Relaxed structures from a DFT study of the aqueous cleavage of the Si-N bond of Si(NHSiH3)2(OH)-NHSiH3 (a cluster model of silicon nitride) by OH⁻ with N(CH3)4⁺; 3 further explicit waters, its parts already together

They can include metastable forms and fragments. Learned potentials proposed many of the starting structures.

The reactants' complex (4 C, 32 H, 4 N, 5 O and 4 Si atoms, singlet), relaxed in B3LYP-D4 in a continuum of water:
49
pbc="F F F"
O 1.629 -0.653 0.452
Si 0.996 -1.274 -0.88
N 1.049 -0.18 -2.227
Si -0.229 0.139 -3.336
N -0.669 -1.729 -0.712
Si -1.358 -3.256 -1.108
N 1.815 -2.715 -1.4
Si 2.414 -3.041 -2.981
O 0.442 -0.678 2.785
C -2.907 0.84 1.028
N -2.134 2.12 1.128
C -2.919 3.228 0.493
C -0.821 1.969 0.42
C -1.889 2.442 2.572
O 1.751 1.769 3.274
O 3.865 -1.714 1.408
O 2.611 1.771 0.59
H 0.871 -0.72 1.871
H 1.891 0.385 -2.34
H -1.383 0.858 -2.728
H 0.31 0.999 -4.423
H -0.775 -1.101 -3.943
H -1.296 -1.062 -0.266
H -2.823 -3.169 -0.868
H -0.833 -4.378 -0.282
H -1.14 -3.634 -2.528
H 2.058 -3.399 -0.684
H 3.513 -2.128 -3.403
H 2.953 -4.427 -2.99
H 1.356 -2.943 -4.019
H 0.814 -1.429 3.27
H -2.326 0.045 1.509
H -3.064 0.61 -0.033
H -3.868 0.972 1.538
H -2.339 4.155 0.574
H -3.874 3.326 1.023
H -3.089 2.973 -0.559
H -0.266 2.91 0.512
H -1.02 1.743 -0.633
H -0.262 1.152 0.884
H -1.315 1.621 3.017
H -2.858 2.55 3.073
H -1.321 3.377 2.628
H 2.113 1.869 2.365
H 1.267 0.915 3.223
H 4.218 -2.287 0.712
H 3.023 -1.334 1.018
H 2.248 0.835 0.481
H 3.57 1.681 0.495

The products' complex (4 C, 32 H, 4 N, 5 O and 4 Si atoms, singlet), relaxed in B3LYP-D4 in a continuum of water:
49
pbc="F F F"
O 1.309 0.739 0.316
Si 0.717 -0.448 1.214
N -0.531 0.182 2.245
Si -1.527 -0.609 3.405
N 1.879 -1.189 2.273
Si 2.451 -0.594 3.783
N 1.479 -2.081 -2.087
Si 3.058 -2.692 -1.695
O 0.809 3.255 0.929
C -1.908 -0.137 -2.407
N -2.705 0.763 -1.51
C -3.868 1.325 -2.27
C -1.833 1.884 -1.028
C -3.205 -0.02 -0.334
O 1.473 0.94 -2.297
O 3.935 1.111 0.388
O 0.089 -1.681 0.298
H 1.003 2.291 0.721
H -0.815 1.133 2.007
H -2.938 -0.757 2.948
H -1.577 0.133 4.694
H -0.979 -1.965 3.651
H 2.303 -2.056 1.945
H 3.762 -1.221 4.095
H 1.536 -0.882 4.924
H 2.618 0.883 3.743
H 1.447 -1.096 -2.384
H 3.634 -1.81 -0.652
H 2.903 -4.069 -1.165
H 4.012 -2.741 -2.838
H 1.4 3.472 1.664
H -2.564 -0.941 -2.762
H -1.534 0.454 -3.25
H -1.075 -0.551 -1.83
H -3.484 1.887 -3.129
H -4.433 1.985 -1.602
H -4.497 0.493 -2.608
H -2.421 2.514 -0.35
H -1.499 2.463 -1.897
H -0.971 1.457 -0.505
H -3.791 0.649 0.306
H -2.341 -0.408 0.215
H -3.829 -0.842 -0.704
H 1.389 0.856 -1.296
H 2.382 1.238 -2.441
H 4.323 0.247 0.191
H 2.945 0.943 0.384
H 0.92 -2.644 -2.73
H 0.55 -1.862 -0.567

An intermediate (4 C, 32 H, 4 N, 5 O and 4 Si atoms, singlet), relaxed in B3LYP-D4 in a continuum of water:
49
pbc="F F F"
O 1.207 -1.676 -1.425
Si 0.63 0.031 -1.232
N -1.05 -0.496 -1.238
Si -1.728 -2.06 -1.424
N 1.449 0.424 -2.758
Si 1.953 2.034 -3.136
N 1.54 0.207 0.259
Si 2.802 -0.799 0.834
O 0.116 1.767 -1.087
C -1.917 1.015 1.972
N -1.389 0.08 3.018
C -0.167 0.675 3.651
C -1.033 -1.231 2.383
C -2.437 -0.139 4.067
O 1.257 -2.809 -3.906
O -0.253 -0.485 -4.841
O 0.613 3.516 0.854
H 0.941 -2.288 -0.726
H -1.736 0.225 -1.026
H -3.184 -1.959 -1.124
H -1.154 -3.073 -0.494
H -1.602 -2.63 -2.793
H 2.092 -0.294 -3.092
H 2.682 2.75 -2.054
H 2.908 1.921 -4.279
H 0.843 2.904 -3.599
H -0.651 2.007 -1.624
H 3.372 -0.155 2.051
H 3.926 -0.995 -0.124
H 2.347 -2.159 1.237
H 0.717 -2.154 -4.39
H -1.142 1.166 1.215
H -2.806 0.562 1.519
H -2.174 1.966 2.454
H -0.442 1.634 4.104
H 0.589 0.823 2.873
H 0.201 -0.02 4.415
H -0.634 -1.895 3.159
H -0.282 -1.043 1.608
H -1.94 -1.66 1.943
H -2.037 -0.828 4.82
H -2.68 0.828 4.523
H -3.324 -0.569 3.588
H 1.444 1.098 0.74
H 1.251 -2.452 -2.98
H 0.247 -0.088 -4.08
H -1.16 -0.585 -4.513
H 0.424 2.878 0.111
H 1.373 4.031 0.548

An intermediate (4 C, 32 H, 4 N, 5 O and 4 Si atoms, singlet), relaxed in B3LYP-D4 in a continuum of water:
49
pbc="F F F"
O -0.935 0.384 -2.926
Si -1.436 0.06 -1.279
N -0.778 -1.547 -1.382
Si -0.142 -2.292 -2.798
N -0.513 1.377 -0.62
Si 0.422 2.486 -1.545
N -2.102 -0.372 0.61
Si -3.569 -1.381 0.718
O -3.097 0.31 -1.572
C 1.737 -1.153 1.649
N 2.921 -0.658 0.875
C 4.15 -1.4 1.305
C 2.686 -0.882 -0.589
C 3.105 0.808 1.134
O -2.656 1.953 2.037
O -4.02 2.586 -0.133
O -0.136 2.071 2.602
H -1.461 1.007 -3.444
H -0.713 -2.117 -0.542
H 0.236 -3.681 -2.406
H -1.118 -2.405 -3.913
H 1.087 -1.657 -3.343
H -0.497 1.541 0.385
H -0.364 3.243 -2.556
H 1.58 1.88 -2.255
H 0.978 3.482 -0.587
H -1.336 -0.802 1.137
H -3.529 -2.102 2.016
H -4.757 -0.506 0.693
H -3.607 -2.377 -0.371
H -3.34 0.389 -2.505
H 1.598 -2.219 1.432
H 0.86 -0.581 1.333
H 1.929 -0.999 2.717
H 3.994 -2.469 1.115
H 5.002 -1.029 0.723
H 4.308 -1.22 2.375
H 3.545 -0.487 -1.144
H 1.766 -0.362 -0.876
H 2.58 -1.959 -0.761
H 3.97 1.157 0.559
H 3.273 0.953 2.208
H 2.197 1.332 0.818
H -3.215 1.728 2.794
H -2.309 0.528 1.136
H -3.533 2.381 0.726
H -3.774 1.834 -0.708
H -1.142 2.011 2.429
H 0.153 1.156 2.728

An intermediate (4 C, 32 H, 4 N, 5 O and 4 Si atoms, singlet), relaxed in B3LYP-D4 in a continuum of water:
49
pbc="F F F"
O 0.87 -0.549 -3.313
Si 0.443 -0.909 -1.704
N -1.136 -0.409 -1.18
Si -2.485 -1.433 -0.893
N 1.094 1.006 -1.36
Si 2.567 1.522 -2.215
N 1.656 -1.478 -0.591
Si 2.044 -3.12 -0.245
O -1.008 2.683 -1.94
C -0.317 -1.224 2.475
N -0.107 0.172 2.98
C -0.518 0.253 4.419
C -0.934 1.125 2.17
C 1.341 0.535 2.854
O -3.069 2.619 -0.34
O -0.918 1.472 -4.288
O -0.036 -2.562 -2.016
H 0.875 -1.313 -3.906
H -1.309 0.583 -1.03
H -3.586 -0.564 -0.386
H -2.241 -2.483 0.13
H -2.999 -2.124 -2.107
H 0.305 1.681 -1.607
H 3.198 2.61 -1.425
H 3.528 0.406 -2.324
H 2.197 2.048 -3.544
H 1.206 1.125 -0.348
H 0.94 -3.897 0.379
H 2.53 -3.894 -1.417
H 3.157 -3.085 0.747
H 2.194 -0.805 -0.052
H -0.007 -1.263 1.425
H 0.292 -1.907 3.078
H -1.38 -1.472 2.571
H -1.579 -0.012 4.493
H -0.353 1.278 4.771
H 0.094 -0.453 4.994
H -1.988 0.837 2.262
H -0.778 2.139 2.556
H -0.618 1.057 1.125
H 1.628 0.464 1.799
H 1.93 -0.169 3.454
H 1.478 1.559 3.22
H -2.27 2.641 -0.972
H -3.418 1.718 -0.406
H -0.982 1.981 -3.419
H -0.684 3.594 -1.983
H -0.547 -2.727 -2.819
H -0.302 0.744 -4.07
